Relaxed surfaces of Sc4KS6 (Cmcm)

Miller indices refer to the conventional cell with roughly a = 3.7 Å, b = 12.4 Å, c = 19.8 Å. A slab's termination, or an adsorbate's site, needn't be the most stable one. Unless it was free, the lattice is the bulk crystal's, which may come from another functional.

A (130) slab (8 K, 48 S and 32 Sc atoms), relaxed in r2SCAN+rVV10:
88
Lattice="8.3458 0 0 0 19.6736 0 0 0 26.8022" pbc="T T F"
K 1.361 14.755 7.557
S 4.448 14.755 7.846
S 7.352 12.616 7.945
S 7.352 16.895 7.945
Sc 4.983 12.521 8.647
Sc 4.983 16.989 8.647
S 2.513 11.437 8.848
S 2.513 18.073 8.848
Sc 8.283 10.804 9.207
Sc 8.283 18.706 9.207
S 5.835 0.015 9.313
S 5.835 9.822 9.313
Sc 3.321 0.665 9.741
S 0.791 1.442 9.694
S 0.791 8.395 9.694
Sc 3.321 9.172 9.741
S 7.247 4.918 10.017
Sc 6.71 2.48 10.14
Sc 6.71 7.357 10.14
S 4.241 2.927 10.152
S 4.241 6.909 10.152
K 1.925 4.918 10.288
K 7.333 14.755 10.45
S 1.944 14.755 10.673
S 4.97 12.894 11.072
S 4.97 16.617 11.072
Sc 2.484 12.497 11.308
Sc 2.484 17.013 11.308
S 8.344 11.47 11.62
S 8.344 18.041 11.62
Sc 5.818 10.66 11.809
Sc 5.818 18.851 11.809
S 3.341 9.864 12.095
S 3.341 19.646 12.095
Sc 0.841 0.827 12.261
Sc 0.841 9.01 12.261
S 6.677 1.617 12.502
S 6.677 8.219 12.502
Sc 4.2 2.638 12.7
Sc 4.2 7.199 12.7
S 1.732 3.023 12.974
S 1.732 6.814 12.974
S 4.75 4.918 13.238
K 7.711 4.918 13.204
K 4.814 14.755 13.598
S 7.775 14.755 13.565
S 2.448 12.86 13.828
S 2.448 16.651 13.828
Sc 8.325 12.475 14.102
Sc 8.325 17.035 14.102
S 5.848 11.454 14.301
S 5.848 18.056 14.301
Sc 3.338 10.663 14.541
Sc 3.338 18.847 14.541
S 0.838 0.027 14.707
S 0.838 9.81 14.707
Sc 6.707 0.823 14.993
Sc 6.707 9.014 14.993
S 4.181 1.633 15.182
S 4.181 8.204 15.182
Sc 1.696 2.66 15.494
Sc 1.696 7.176 15.494
S 7.555 3.057 15.73
S 7.555 6.78 15.73
S 2.236 4.918 16.129
K 5.192 4.918 16.353
K 2.254 14.755 16.514
Sc 5.815 12.317 16.662
S 8.284 12.764 16.651
S 8.284 16.746 16.651
Sc 5.815 17.194 16.662
S 5.278 14.755 16.785
Sc 0.858 10.502 17.062
S 3.388 11.279 17.108
S 3.388 18.232 17.108
Sc 0.858 19.009 17.062
S 6.69 9.852 17.489
S 6.69 19.658 17.489
Sc 4.242 0.967 17.595
Sc 4.242 8.87 17.595
S 1.666 1.6 17.954
S 1.666 8.236 17.954
Sc 7.542 2.685 18.155
Sc 7.542 7.152 18.155
S 5.173 2.779 18.857
S 5.173 7.058 18.857
S 8.077 4.918 18.957
K 2.818 4.918 19.246

A (132) slab (8 K, 48 S and 32 Sc atoms), relaxed in r2SCAN+rVV10 with the first 38 atoms held:
88
Lattice="8.3458 0 0 -3.3408 20.4376 0 0 0 25.9351" pbc="T T F"
Sc 2.466 18.239 11.142
S -0.907 11.874 11.409
S 7.239 3.643 11.518
S 5.843 8.719 11.635
Sc -0.036 9.574 11.579
S 2.502 10.36 11.571
Sc 4.962 11.445 11.574
K 1.436 13.852 11.553
S 0 18.938 11.635
K 1.905 3.587 11.718
Sc 6.725 5.994 11.696
S 0.839 7.079 11.699
Sc 3.377 7.865 11.692
S 4.447 13.796 11.753
S 4.248 5.565 11.862
Sc -2.466 19.638 12.129
S -0.907 15.615 12.461
S 3.341 20.304 12.545
Sc 4.962 15.895 12.826
Sc 4.222 0.794 13.109
S 2.502 16.822 13.39
S 1.745 1.074 13.474
Sc -0.036 17.489 13.806
S 4.936 11.124 14.073
S 4.737 2.893 14.182
Sc 5.807 8.824 14.243
S 0 9.61 14.236
Sc 2.459 10.695 14.239
K -1.066 13.102 14.218
S 3.341 7.97 14.3
S -2.502 18.189 14.3
K 7.748 2.837 14.382
Sc 4.222 5.244 14.361
S 6.682 6.33 14.364
Sc 0.875 7.115 14.356
S 1.945 13.046 14.417
S 1.745 4.815 14.526
Sc 3.377 18.888 14.793
S 6.572 2.416 8.039
S -1.122 18.395 8.126
S 1.534 4.923 8.328
S 1.511 12.477 8.372
K 3.869 14.469 8.655
K 4.323 4.391 8.827
S -1.421 14.53 8.795
S -0.042 9.472 8.918
S 5 11.116 8.917
Sc 5.019 19.11 8.871
S 3.352 7.961 9.02
Sc -0.853 12.194 8.981
S 2.55 19.657 8.998
Sc -0.566 4.124 9.075
S 6.74 6.355 9.078
Sc 2.463 10.403 9.09
Sc 0.94 7.11 9.215
Sc 5.808 8.716 9.206
Sc 0.006 20.171 9.534
S 1.644 16.37 9.797
S 0.843 0.662 9.971
Sc -0.756 16.536 9.991
Sc 6.575 1.358 10.285
S 4.147 1.781 10.723
S 5 17.542 10.766
S 5.037 14.908 15.212
S 0.843 19.584 15.169
Sc 2.609 15.331 15.651
Sc 1.594 0.153 15.944
S -0.005 16.027 15.964
S 7.54 0.319 16.138
Sc -2.508 16.955 16.401
Sc 3.377 7.973 16.729
Sc -0.101 9.579 16.721
Sc 6.721 6.286 16.845
S 5.832 8.728 16.915
S 2.444 10.334 16.857
Sc 1.405 12.565 16.86
S 3.294 17.47 16.937
Sc 1.691 4.495 16.954
S 4.184 5.573 17.018
S 0.88 7.217 17.017
S 2.259 2.159 17.14
K 4.861 12.298 17.108
Sc 0.825 18.017 17.064
K 5.315 2.22 17.281
S -0.672 4.212 17.564
S -0.695 11.766 17.608
S -1.381 18.732 17.809
S 2.612 14.273 17.896

A (001) slab (4 K, 24 S and 16 Sc atoms), relaxed in r2SCAN+rVV10:
44
Lattice="6.4657 0 0 -2.1534 7.1454 0 0 0 35.2336" pbc="T T F"
K 1.471 0.218 7.313
S 2.376 6.718 7.698
S -0.095 1.98 9.643
S -1.18 5.438 9.66
Sc 3.087 6.798 9.851
Sc 4.423 3.277 10.443
S 3.254 0.998 11.127
S 2.193 4.545 11.143
Sc 1.064 2.247 11.816
Sc -0.029 5.863 11.825
S 0.046 0.018 12.709
S -1.025 3.591 12.73
Sc 4.374 1.294 13.504
Sc 3.282 4.92 13.506
S 2.172 2.611 14.231
S 1.092 6.175 14.235
Sc 1.152 0.356 15.275
Sc 0.101 3.926 15.335
S 5.503 1.667 15.669
S 4.434 5.23 15.667
S 1.834 0.555 17.596
K 3.566 3.026 17.621
S 0.757 4.128 17.637
K 2.489 6.598 17.612
S 5.511 1.657 19.567
S 4.426 5.24 19.564
Sc 1.177 0.353 19.898
Sc 0.075 3.929 19.958
S 2.168 2.602 20.999
S 1.095 6.184 21.003
Sc 4.358 1.348 21.727
Sc 3.297 4.867 21.73
S 0.052 0.018 22.503
S -1.031 3.591 22.525
Sc 1.048 2.29 23.409
Sc -0.012 5.82 23.417
S 3.27 0.972 24.09
S 2.178 4.571 24.106
Sc 3.346 6.85 24.791
Sc 4.164 3.225 25.383
S -0.104 1.865 25.574
S -1.172 5.553 25.591
S 3.453 3.145 27.536
K 0.394 3.79 27.92

A (134) slab (10 K, 60 S and 40 Sc atoms), relaxed in r2SCAN+rVV10 with the first 38 atoms held:
110
Lattice="8.3458 0 0 1.6641 22.5749 0 0 0 27.8331" pbc="T T F"
S 2.502 8.824 11.83
Sc 7.464 15.264 11.943
S 7.439 10.334 12.029
Sc 4.962 9.878 12.088
Sc 8.382 19.066 12.149
S 4.737 0.952 12.604
K 1.436 12.222 12.636
S 5.004 16.032 12.71
S 5.844 19.615 12.711
K 7.748 0.851 12.785
S 4.447 12.12 12.817
Sc 4.222 3.195 13.332
Sc 2.466 16.582 13.272
S 1.745 2.739 13.392
Sc 3.384 20.384 13.478
S 6.682 4.249 13.591
Sc 0.875 5.014 13.77
S 3.341 5.858 13.917
S 7.439 13.721 13.935
S 8.346 17.145 13.917
S 9.253 20.569 13.898
Sc 5.807 6.701 14.063
S 8.345 7.467 14.242
S 4.936 8.976 14.441
Sc 4.962 13.906 14.355
Sc 2.459 8.521 14.501
Sc 5.88 17.708 14.561
K 7.28 10.865 15.048
S 3.898 22.17 15.016
S 2.502 14.675 15.122
S 3.341 18.258 15.123
S 1.945 10.763 15.229
K 6.91 22.068 15.197
Sc 1.72 1.837 15.745
Sc 8.309 15.224 15.684
S 7.589 1.382 15.804
Sc 9.227 19.026 15.89
S 4.18 2.891 16.004
S 1.479 4.415 7.121
K 4.421 4.161 7.289
S 9.721 18.786 7.99
S 6.747 5.623 8.519
K 1.429 1.73 8.569
Sc 0.924 6.065 8.602
S 4.211 0.513 8.824
S 3.355 7.128 8.803
Sc 7.489 19.294 8.865
S 3.979 16.367 9.044
S 8.344 8.594 9.078
S 5.017 19.772 9.105
Sc 5.837 7.803 9.165
S 1.535 11.674 9.234
Sc 2.444 9.46 9.423
S 5.017 10.219 9.442
Sc 1.753 16.864 9.694
Sc 7.523 11.239 9.761
Sc 2.5 20.186 9.794
K 3.998 13.436 9.954
S 7.52 2.582 10.259
S 7.029 13.559 10.26
S 7.482 17.332 10.335
Sc 5.25 1.92 10.394
S 8.343 20.972 10.405
S 4.244 4.088 10.843
Sc 4.922 17.799 10.769
Sc 5.718 21.544 10.839
Sc 6.789 4.794 10.927
S 0.889 5.637 11.182
Sc 3.371 6.41 11.357
S 3.322 21.906 11.374
S 1.605 15.089 11.468
S 5.838 7.231 11.568
S 2.514 18.466 11.564
Sc 8.323 8.048 11.672
Sc 6.704 3.667 16.161
S 0.844 4.485 16.265
S 5.832 15.824 16.269
S 6.741 19.201 16.365
Sc 3.311 5.305 16.476
S 5.024 12.384 16.459
S 5.793 6.079 16.651
Sc 8.238 6.922 16.906
S 2.438 7.628 16.99
Sc 2.628 12.746 16.994
Sc 3.424 16.492 17.064
Sc 1.431 9.796 17.439
S 8.348 13.319 17.428
S 9.21 16.958 17.498
S 7.508 9.134 17.574
S 9.663 20.731 17.573
K 4.348 20.854 17.879
Sc 5.846 14.104 18.04
Sc 7.505 0.476 18.072
Sc 6.593 17.426 18.139
S 1.665 1.496 18.391
Sc 4.238 2.256 18.411
S 5.146 0.042 18.599
Sc 0.845 3.912 18.668
S 3.329 14.519 18.728
S 6.684 3.122 18.755
S 4.367 17.924 18.789
S 3.327 4.588 19.03
S 2.47 11.202 19.009
Sc 9.202 14.996 18.968
Sc 5.758 5.651 19.231
S 8.28 6.093 19.314
K 5.253 9.985 19.264
S 6.971 15.504 19.843
K 2.26 7.554 20.544
S 5.202 7.3 20.713

A (023) slab (6 K, 36 S and 24 Sc atoms), relaxed in r2SCAN+rVV10 with the first 29 atoms held:
66
Lattice="3.7314 0 0 1.8657 27.0549 0 0 0 30.1574" pbc="T T F"
S 1.866 6.017 12.282
Sc 1.866 13.829 12.425
K 3.731 3.594 12.545
S 3.731 24.151 12.828
K 1.866 17.654 13.11
Sc 3.731 7.419 13.231
S 3.731 15.231 13.374
S 1.866 9.298 13.698
S 3.731 0.166 13.805
Sc 3.731 21.44 13.753
Sc 3.731 11.038 14.442
Sc 1.866 24.689 14.573
S 3.731 19.283 14.836
S 1.866 3.191 14.95
S 1.866 12.749 15.079
S 1.866 22.307 15.208
S 3.731 6.214 15.322
Sc 1.866 0.809 15.585
Sc 3.731 14.46 15.715
Sc 3.731 4.058 16.404
S 3.731 25.331 16.353
S 1.866 16.2 16.459
S 3.731 10.267 16.783
Sc 3.731 18.079 16.926
K 1.866 7.843 17.047
S 3.731 1.346 17.33
K 3.731 21.904 17.612
Sc 1.866 11.669 17.733
S 1.866 19.48 17.876
S 3.731 2.278 7.527
K 3.731 26.887 8.082
Sc 1.866 3.322 8.744
S 3.731 5.317 9.159
S 3.731 22.635 9.439
S 1.866 18.633 9.563
Sc 3.731 16.856 9.885
Sc 1.866 6.842 10.039
S 1.866 15.22 10.269
Sc 3.731 20.328 10.316
S 1.866 25.878 10.38
S 3.731 8.634 10.532
S 1.866 1.929 10.773
Sc 1.866 23.441 10.978
Sc 1.866 10.241 11.397
S 3.731 12.002 11.861
Sc 3.731 26.829 11.85
S 1.866 20.962 12.003
S 3.731 13.563 18.241
S 1.866 4.452 18.299
Sc 1.866 25.684 18.307
Sc 1.866 15.295 18.767
Sc 1.866 2.015 19.24
S 3.731 7.443 19.266
S 1.866 23.539 19.376
S 3.731 16.885 19.632
S 3.731 26.604 19.752
S 1.866 10.584 19.925
Sc 1.866 18.682 20.128
Sc 3.731 5.123 20.33
Sc 1.866 8.279 20.552
S 3.731 2.621 20.789
S 3.731 20.199 21.012
Sc 1.866 22.204 21.433
S 1.866 6.01 21.758
K 1.866 25.745 22.106
S 3.731 23.27 22.625

A (133) slab (10 K, 60 S and 40 Sc atoms), relaxed in r2SCAN+rVV10 with the first 44 atoms held:
110
Lattice="8.3458 0 0 -0.8383 21.3542 0 0 0 28.3375" pbc="T T F"
S 5.843 17.049 11.774
S 4.936 13.649 12.179
S 2.234 0.812 12.299
Sc 3.377 17.682 12.351
K 5.245 0.731 12.49
Sc 2.459 13.881 12.576
Sc 1.72 3.122 12.769
S 0.839 18.291 12.847
S 7.589 2.676 12.88
S 4.18 4.198 12.907
Sc 6.718 4.979 12.998
S 0.838 5.834 13.049
Sc 3.304 6.689 13.099
S 5.843 7.469 13.19
S 2.434 8.992 13.217
Sc -0.043 8.546 13.328
S 0 14.731 13.25
Sc 6.725 19.141 13.522
K 4.777 10.937 13.607
Sc 5.807 15.34 13.747
S 7.788 10.856 13.798
S 4.248 19.373 13.919
S 3.341 15.973 14.324
S 2.434 12.573 14.729
S 7.239 21.09 14.849
Sc 0.875 16.605 14.901
K 1.905 21.009 15.04
Sc -0.043 12.804 15.126
Sc 7.563 2.046 15.319
S 5.086 1.6 15.43
S 6.682 17.215 15.397
S 1.677 3.122 15.457
Sc 4.216 3.903 15.548
S 6.682 4.758 15.599
Sc 0.802 5.612 15.649
S 3.34 6.393 15.74
S -0.069 7.915 15.767
S 5.843 13.654 15.8
Sc 5.8 7.47 15.878
Sc 4.222 18.065 16.072
K 2.275 9.86 16.157
S 5.286 9.78 16.348
Sc 3.304 14.264 16.297
S 1.745 18.297 16.469
S 3.8 5.004 7.609
S 7.36 11.309 7.887
S 5.99 8.162 7.955
S 2.46 9.52 8.026
Sc 3.715 7.296 8.079
K 1.389 13.209 8.195
S 4.677 16.965 8.223
Sc -0.107 9.19 8.255
Sc 4.991 10.719 8.338
S 4.387 13.057 8.343
K 7.749 2.492 8.52
S 1.452 0.072 8.704
Sc 2.476 17.584 9.067
S 0.012 18.087 9.252
S 7.409 14.726 9.545
S 5.048 2.171 9.687
Sc 5.01 14.876 9.827
Sc 5.832 18.55 9.842
Sc 2.772 1.547 9.961
Sc 4.327 4.488 9.969
S 1.764 3.768 10.25
S 6.749 5.37 10.369
S 3.306 19.41 10.408
S 3.338 6.963 10.532
Sc 0.848 6.076 10.633
Sc 5.867 7.803 10.576
S 0.042 8.608 10.682
S 4.949 10.142 10.711
S 2.47 15.77 10.73
Sc 2.469 9.678 10.781
Sc 0.662 20.074 10.793
K 7.325 12.073 11.038
S 1.959 12.014 11.099
Sc -0.105 16.315 11.139
S 6.618 20.396 11.303
S 0.833 14.94 16.84
S 0.02 11.503 17.329
Sc 6.762 15.66 17.519
S 4.687 20 17.464
K -0.678 20.085 17.708
Sc 5.954 11.909 17.845
Sc 1.706 2.901 17.907
S 4.193 16.145 17.895
Sc 5.154 1.295 17.985
S 7.616 2.095 17.953
Sc 6.745 4.487 18.019
S 2.569 0.605 18.1
S 4.208 3.712 18.219
Sc 3.238 6.075 18.217
S 3.344 12.509 18.205
S 0.818 5.272 18.285
S 5.782 6.816 18.418
Sc 4.739 9.025 18.721
Sc 0.82 13.373 18.749
Sc 1.653 16.881 18.791
K -0.145 8.701 18.922
S 7.603 17.318 19.083
Sc 3.035 20.249 19.27
S 2.646 8.144 19.373
S 6.65 13.881 19.376
Sc 4.169 14.338 19.572
S 5.964 10.591 19.949
S 5.34 0.441 20.328
S 1.932 14.834 20.423
S 2.563 18.285 20.537
K 5.728 18.856 21.03

A (131) slab (8 K, 48 S and 32 Sc atoms), relaxed in r2SCAN+rVV10 with the first 32 atoms held:
88
Lattice="8.3458 0 0 2.5025 19.8674 0 0 0 27.3994" pbc="T T F"
Sc 3.304 17.565 11.602
S 9.184 18.325 11.998
Sc 6.718 19.084 12.393
K 2.275 13.274 12.598
S 8.277 11.294 12.72
S 4.18 19.801 12.716
S 5.286 13.245 12.803
Sc 5.8 10.891 12.942
Sc 7.563 0.928 13.15
S 3.34 9.815 13.085
Sc 9.148 9.038 13.198
S 8.277 15.143 13.262
S 6.682 8.198 13.368
S 5.086 1.254 13.474
Sc 4.216 7.359 13.538
Sc 5.8 15.469 13.586
S 1.677 6.582 13.651
Sc 7.563 5.506 13.794
S 8.078 3.152 13.932
S 5.086 5.103 14.016
S 3.34 16.463 14.02
K 2.743 3.123 14.138
Sc 9.148 17.18 14.343
S 6.682 17.939 14.738
Sc 4.216 18.699 15.134
K 8.118 12.888 15.339
S 5.775 10.908 15.461
S 2.783 12.859 15.544
S 10.023 19.415 15.457
Sc 3.298 10.506 15.683
S 9.184 9.43 15.826
Sc 5.061 0.543 15.891
S 4.67 16.223 7.535
Sc 2.513 16.762 8.438
S 8.335 17.314 8.57
Sc 5.78 17.815 9.02
S 3.344 18.916 9.306
K 4.783 13.512 9.504
S 2.361 11.453 9.646
S 7.824 13.571 9.82
Sc 9.092 19.452 9.845
S 4.109 0.263 9.952
Sc 8.34 11.242 10.278
S 5.856 10.154 10.352
S 2.442 15.479 10.477
Sc 1.708 1.228 10.574
S 9.187 8.487 10.619
Sc 3.288 9.465 10.617
S 7.59 1.681 10.681
S 2.279 3.615 10.845
Sc 8.269 15.747 10.768
S 4.144 7.022 10.882
Sc 6.664 7.779 10.963
K 5.269 3.57 11.161
S 7.601 5.51 11.19
Sc 1.715 5.979 11.213
S 5.829 16.779 11.301
Sc 6.661 8.655 15.94
S 4.179 7.788 16.041
S 5.748 14.736 16.11
Sc 3.263 15.21 16.147
S 2.566 0.906 16.206
S 7.53 6.128 16.321
Sc 1.717 6.94 16.255
Sc 5.062 5.038 16.546
S 2.557 4.643 16.704
S 5.58 2.706 16.823
S 9.216 16.128 16.775
Sc 6.702 16.872 16.937
K 8.541 2.668 17.052
S 4.181 17.458 17.459
Sc 10.086 18.394 17.731
S 7.507 18.98 18.172
Sc 9.111 10.007 18.317
S 3.295 10.408 18.26
K 5.57 12.387 18.342
Sc 2.541 0.191 18.548
Sc 4.194 8.137 18.466
S 8.51 12.174 18.544
S 6.702 8.846 18.562
Sc 7.596 6.439 18.804
S 1.705 7.372 18.835
S 5.009 5.761 19.085
S 0.164 0.171 19.219
Sc 2.526 4.658 19.16
S 3.064 2.315 19.613
S 8.497 4.442 19.799
K 6.159 2.254 19.916

A (001) slab (2 K, 12 S and 8 Sc atoms), relaxed in r2SCAN+rVV10 with the first 10 atoms held:
22
Lattice="3.7314 0 0 1.8657 6.1907 0 0 0 33.2902" pbc="T T F"
S 0 0 12.698
Sc 3.731 4.553 13.506
S 1.866 2.818 14.26
Sc 3.731 1.188 15.306
S 3.731 5.727 15.673
S 3.731 1.882 17.617
K 1.866 4.254 17.617
S 3.731 5.727 19.56
Sc 3.731 1.188 19.928
S 1.866 2.818 20.974
K 3.731 1.77 7.491
S 1.866 4.188 7.701
S 1.866 0.465 9.675
Sc 1.866 4.904 9.844
S 3.731 3.356 11.176
Sc 1.866 1.613 11.809
Sc 3.731 4.516 21.722
S 3.731 0.063 22.478
Sc 1.866 1.687 23.411
S 3.731 3.407 24.127
Sc 1.866 5.183 24.749
S 1.866 0.402 25.597

A (136) slab (10 K, 60 S and 40 Sc atoms), relaxed in r2SCAN+rVV10:
110
Lattice="8.3458 0 0 -1.6767 25.7458 0 0 0 26.2188" pbc="T T F"
S 4.353 3.064 7.626
S 1.136 19.773 7.841
S 3.563 15.313 8.076
Sc 6.607 3.705 8.34
S 0.711 4.406 8.34
K 4.791 12.471 8.419
S -0.548 13.352 8.425
K 6.574 24.681 8.543
S 3.638 25.43 8.52
Sc -1.03 18.764 8.731
Sc 3.249 4.926 8.866
Sc 1.321 14.97 8.938
S 4.834 18.578 9.013
S 6.267 21.365 9.007
S 5.734 5.84 9.101
Sc 0.239 21.516 9.462
Sc 4.311 1.391 9.632
Sc -0.063 6.541 9.576
S 7.253 8.709 9.644
S -0.865 16.344 9.633
S 1.759 1.111 9.713
S 2.465 7.24 9.678
Sc 2.473 18.883 9.79
Sc 4.791 16.28 9.993
Sc 4.927 8.123 10.24
S 6.653 2.543 10.477
K 1.352 10.276 10.51
S 1.755 13.289 10.613
K 3.815 23.205 10.611
Sc 0.864 3.199 10.705
S 0.77 23.486 10.691
S 4.377 10.45 10.789
Sc -0.81 13.726 10.827
S -0.011 19.549 10.911
S 3.301 3.995 11.14
S 2.4 16.747 11.072
Sc 5.723 20.008 11.223
Sc 5.756 4.768 11.53
S 5.029 14.157 11.606
S 3.27 20.225 11.692
S -0.032 5.488 11.849
S 5.966 24.999 11.802
Sc -0.052 17.267 11.925
Sc 0.072 25.533 11.853
S 7.435 11.664 12.242
S 4.187 0.72 12.338
Sc 2.467 6.387 12.257
S 5.67 17.621 12.322
S 4.937 6.943 12.387
Sc 2.524 14.607 12.471
Sc 4.98 11.742 12.747
Sc 6.703 1.356 12.766
K 7.409 8.567 12.965
S 6.316 21.51 13.015
S 0.838 2.161 13.109
S 0 15.034 13.109
S 2.029 8.557 13.203
K 0.936 21.5 13.254
Sc 3.319 2.966 13.452
Sc 3.366 18.325 13.472
Sc 5.822 15.46 13.748
S 3.409 23.124 13.832
S 5.835 3.602 13.881
S 2.676 12.446 13.897
S 0.911 18.403 13.976
Sc 5.879 23.68 13.962
Sc 0.052 12.8 14.293
Sc -0.072 4.535 14.365
S 2.38 5.068 14.417
S 0.032 24.579 14.37
S 5.076 9.843 14.527
S 3.317 15.91 14.613
Sc 2.59 25.299 14.689
Sc 2.622 10.059 14.996
S 6.721 0.326 15.079
S 5.946 13.32 15.147
S 0.011 10.518 15.308
Sc 0.81 16.342 15.392
S 3.968 19.617 15.43
Sc 0.812 1.123 15.514
S 7.576 6.581 15.528
K 4.531 6.862 15.608
S 6.591 16.778 15.605
S 3.37 1.779 15.742
K 6.994 19.791 15.708
Sc 3.419 21.945 15.979
Sc 3.554 13.787 16.225
Sc 5.873 11.184 16.429
S -0.082 3.211 16.505
S 5.881 22.827 16.541
Sc 5.711 2.93 16.587
S 0.865 13.723 16.586
S 1.093 21.359 16.574
Sc 0.063 23.526 16.643
Sc -0.239 8.551 16.757
S 2.612 24.227 17.118
S 2.079 8.703 17.211
S 3.512 11.489 17.206
Sc 7.025 15.097 17.281
Sc 5.097 25.142 17.353
Sc 1.03 11.303 17.488
S 4.708 4.637 17.699
K 1.772 5.387 17.676
S 0.548 16.715 17.794
K 3.554 17.596 17.8
Sc 3.416 0.616 17.879
S -0.711 25.661 17.879
S 4.783 14.754 18.143
S 7.21 10.294 18.378
S 5.67 1.257 18.593

A (150) slab (10 K, 60 S and 40 Sc atoms), relaxed in r2SCAN+rVV10:
110
Lattice="11.1958 0 0 0 19.6736 0 0 0 26.9489" pbc="T T F"
S 5.799 14.755 7.541
S 3.909 11.397 8.107
S 3.909 18.113 8.107
Sc 6.164 12.622 8.505
S 8.655 12.662 8.507
S 8.655 16.849 8.507
Sc 6.164 16.888 8.505
K 10.988 14.755 8.573
Sc 4.663 0.444 9.243
Sc 4.663 9.393 9.243
S 7.006 9.855 9.497
S 7.006 19.655 9.497
K 2.856 4.918 9.591
S 2.649 14.755 9.611
S 5.03 2.838 9.685
S 5.03 6.999 9.685
Sc 9.292 10.89 9.965
Sc 9.292 18.621 9.965
S 0.589 11.464 10.223
S 0.589 18.047 10.223
Sc 3.07 12.518 10.348
Sc 3.07 16.993 10.348
Sc 7.465 2.478 10.425
S 7.972 4.918 10.421
Sc 7.465 7.359 10.425
S 9.909 1.444 10.593
S 9.909 8.393 10.593
S 5.538 12.923 10.89
S 5.538 16.588 10.89
K 8.012 14.755 10.984
Sc 1.097 0.67 11.189
Sc 1.097 9.167 11.189
S 3.719 9.876 11.462
S 3.719 19.635 11.462
K 10.716 4.918 11.679
S 1.879 2.936 11.809
S 1.879 6.901 11.809
Sc 6.205 10.739 11.862
S 10.824 14.755 11.908
Sc 6.205 18.771 11.862
Sc 4.379 2.587 12.214
Sc 4.379 7.25 12.214
S 8.715 11.501 12.332
S 8.715 18.01 12.332
Sc 0.016 12.497 12.614
Sc 0.016 17.013 12.614
S 6.83 1.62 12.682
S 6.83 8.217 12.682
S 4.734 4.918 12.755
S 2.479 12.859 12.863
S 2.479 16.651 12.863
Sc 9.315 0.856 13.111
Sc 9.315 8.981 13.111
K 4.852 14.755 13.299
S 0.628 0 13.474
S 0.628 9.837 13.474
K 7.6 4.918 13.65
Sc 3.137 10.692 13.838
Sc 3.137 18.818 13.838
S 9.973 3.022 14.086
S 9.973 6.815 14.086
S 7.718 14.755 14.194
Sc 1.24 2.66 14.335
Sc 1.24 7.177 14.335
S 5.622 11.457 14.267
S 5.622 18.054 14.267
S 3.737 1.664 14.617
S 3.737 8.173 14.617
Sc 8.073 12.423 14.735
Sc 8.073 17.087 14.735
S 1.627 4.918 15.041
Sc 6.247 0.903 15.087
Sc 6.247 8.934 15.087
S 10.573 12.773 15.139
S 10.573 16.737 15.139
K 1.736 14.755 15.27
S 8.733 0.039 15.487
S 8.733 9.798 15.487
Sc 0.159 10.506 15.76
Sc 0.159 19.004 15.76
K 4.44 4.918 15.965
S 6.914 3.086 16.059
S 6.914 6.751 16.059
S 2.543 11.281 16.356
S 2.543 18.23 16.356
Sc 4.986 12.315 16.524
S 4.48 14.755 16.528
Sc 4.986 17.196 16.524
Sc 9.382 2.681 16.601
Sc 9.382 7.156 16.601
S 0.667 1.627 16.726
S 0.667 8.21 16.726
Sc 3.16 1.053 16.984
Sc 3.16 8.784 16.984
S 9.803 4.918 17.337
S 7.422 12.674 17.264
S 7.422 16.836 17.264
K 9.596 14.755 17.358
S 5.446 0.018 17.452
S 5.446 9.819 17.452
Sc 7.789 10.281 17.706
Sc 7.789 19.229 17.706
S 3.797 2.825 18.442
Sc 6.287 2.785 18.444
K 1.464 4.918 18.375
S 3.797 7.012 18.442
Sc 6.287 7.052 18.444
S 8.542 1.561 18.842
S 8.542 8.276 18.842
S 6.653 4.918 19.408
